Relaxed point defects in CdY2Se4 (Fd-3m)

Each is one defect in a periodic cell, named by the atoms that it adds and removes. Nearby atoms may have rearranged, and its site needn't be the most stable one. Unless it was free, the lattice is the bulk crystal's, which may come from another functional.

One Se vacancy (Cd8Se31Y16, charge +2), loosely relaxed in r2SCAN+rVV10:
55
Lattice="0 0 11.6808 0 -11.6808 0 11.6808 0 0" pbc="T T T"
Y 5.879 -11.678 0
Y 0.008 -5.804 0.004
Se 8.714 -11.613 0.065
Se 0.069 -2.971 0.064
Se 5.896 -8.82 0.169
Se 2.863 -5.787 0.175
Cd 0.92 -10.769 0.909
Cd 7.277 -4.412 1.41
Se 8.896 -8.863 2.816
Se 2.823 -2.778 2.815
Se 5.896 -11.509 2.857
Se 0.178 -5.783 2.861
Y 11.616 -2.931 2.912
Y 8.745 -0.069 2.913
Y 6.197 -8.716 2.963
Se 5.734 -5.951 2.981
Y 2.971 -5.475 2.967
Se 8.789 -2.894 2.984
Se 11.587 -0.087 3.034
Cd 10.294 -7.241 4.438
Cd 4.441 -1.383 4.443
Se 5.734 -8.697 5.728
Se 2.99 -5.95 5.728
Se 8.847 -0.072 5.749
Y 5.852 -5.835 5.843
Y 8.765 -2.922 5.839
Se 11.615 -2.834 5.751
Y 0.008 -11.674 5.873
Se 2.863 -11.503 5.89
Se 0.178 -8.818 5.896
Se 8.683 -5.774 5.904
Se 5.909 -3.005 5.9
Y 2.971 -8.712 6.203
Cd 7.277 -10.268 7.266
Cd 1.417 -4.414 7.264
Se 0.069 -11.614 8.708
Y 11.616 -8.766 8.747
Se 5.909 -5.778 8.674
Se 8.676 -3.011 8.667
Y 2.919 -0.072 8.741
Se 8.788 -8.694 8.784
Se 11.616 -5.927 8.844
Y 8.765 -5.84 8.757
Se 2.99 -2.897 8.782
Y 5.845 -2.922 8.756
Se 5.756 -0.072 8.84
Se 2.823 -8.864 8.901
Cd 10.18 -1.496 10.182
Cd 4.441 -7.235 10.295
Y 8.746 -8.765 11.609
Se 11.588 -8.644 11.592
Se 8.847 -5.929 11.607
Y 2.918 -2.937 11.607
Se 5.756 -2.838 11.606
Se 3.041 -0.097 11.582

One Cd vacancy (Cd7Se32Y16, charge -2), loosely relaxed in r2SCAN+rVV10:
55
Lattice="0 0 11.6808 0 -11.6808 0 11.6808 0 0" pbc="T T T"
Y 5.758 -11.67 0.007
Y 8.843 -8.765 0.001
Y 0.007 -5.92 0.001
Y 2.912 -2.835 0.007
Se 8.648 -11.615 0.063
Se 5.953 -8.819 0.06
Se 2.858 -5.724 0.063
Se 0.061 -3.031 0.059
Cd 7.302 -4.379 1.456
Y 8.843 -11.676 2.912
Se 5.953 -11.617 2.858
Y 5.768 -8.763 2.914
Se 8.659 -8.824 2.853
Y 2.919 -5.921 2.913
Se 0.066 -5.736 2.853
Se 2.861 -3.031 2.858
Y 0.006 -2.846 2.913
Se 2.988 -8.7 2.977
Se 5.782 -5.899 3
Se 8.822 -2.858 2.999
Se 11.623 -0.065 2.977
Cd 10.245 -7.322 4.355
Cd 4.348 -1.424 4.354
Y 0.007 -11.676 5.757
Y 2.919 -8.764 5.756
Se 5.782 -8.678 5.777
Se 3 -5.901 5.776
Y 5.841 -5.836 5.842
Y 8.759 -2.918 5.841
Se 11.601 -2.858 5.777
Se 8.823 -0.078 5.776
Se 0.066 -8.824 5.942
Se 8.694 -5.77 5.907
Se 5.906 -2.984 5.906
Se 2.858 -11.614 5.953
Cd 7.302 -10.221 7.298
Cd 1.463 -4.379 7.297
Se 0.061 -11.618 8.646
Se 2.861 -8.819 8.646
Se 5.906 -5.772 8.693
Se 8.695 -2.984 8.693
Y 2.912 -11.67 8.842
Y 0.006 -8.764 8.832
Se 8.822 -8.678 8.819
Se 11.601 -5.9 8.819
Y 8.758 -5.836 8.759
Se 2.997 -2.852 8.825
Y 5.84 -2.918 8.759
Se 5.776 -0.076 8.825
Cd 4.347 -7.323 10.254
Cd 10.245 -1.424 10.252
Se 11.622 -8.699 11.611
Se 8.824 -5.902 11.599
Se 5.776 -2.852 11.601
Se 2.978 -0.056 11.621

One interstitial Se atom (Cd8Se33Y16, charge -2), relaxed in r2SCAN+rVV10:
57
Lattice="0 0 11.6808 0 -11.6808 0 11.6808 0 0" pbc="T T T"
Se 8.687 -11.543 0.043
Y 8.76 -8.733 -0.001
Y 11.51 -5.753 0.047
Se 5.947 -8.669 0.128
Y 3.196 -3.205 0.056
Se 0.189 -2.95 0.086
Se 5.999 -2.327 0.224
Se 2.459 -6.033 0.269
Cd 1.482 -10.249 1.404
Cd 7.251 -4.367 1.405
Se 5.887 -11.538 2.862
Se 8.693 -8.846 2.852
Y 5.837 -8.739 2.937
Se 5.687 -5.926 2.912
Se 11.63 -5.707 2.916
Se 2.872 -3.049 2.908
Y 0.021 -2.876 2.919
Y 8.719 -0.019 2.876
Y 2.789 -5.907 2.971
Se 8.84 -2.849 3.004
Se 11.589 -0.035 3
Se 2.968 -8.756 3.051
Cd 10.236 -7.361 4.401
Cd 4.448 -1.481 4.393
Y 5.886 -5.745 5.673
Se 8.84 -0.036 5.747
Y 0.007 -11.671 5.847
Se 5.797 -8.669 5.752
Se 3.002 -5.944 5.807
Se 8.756 -5.7 5.788
Se 11.618 -2.826 5.787
Se 2.853 -11.634 5.922
Y 2.974 -8.785 5.884
Y 8.751 -2.872 5.864
Se 0.112 -8.834 5.958
Se 5.917 -2.946 6.039
Cd 7.249 -10.252 7.316
Cd 1.478 -4.385 7.313
Se 6.105 -6.022 8.305
Y 8.809 -5.897 8.624
Se 0.075 -11.634 8.694
Se 2.882 -8.898 8.73
Se 8.739 -3.037 8.72
Y 0.033 -8.787 8.822
Se 8.876 -8.746 8.812
Se 11.646 -5.943 8.844
Se 5.773 -0.178 8.806
Y 2.932 -0.094 8.778
Se 3.014 -2.896 8.866
Y 5.89 -3.193 9.043
Cd 4.322 -7.236 10.173
Cd 10.231 -1.482 10.292
Se 5.24 -4.987 11.087
Se 8.749 -5.919 11.52
Y 5.756 -11.403 11.598
Se 11.574 -8.678 11.642
Se 2.954 -0.18 11.612
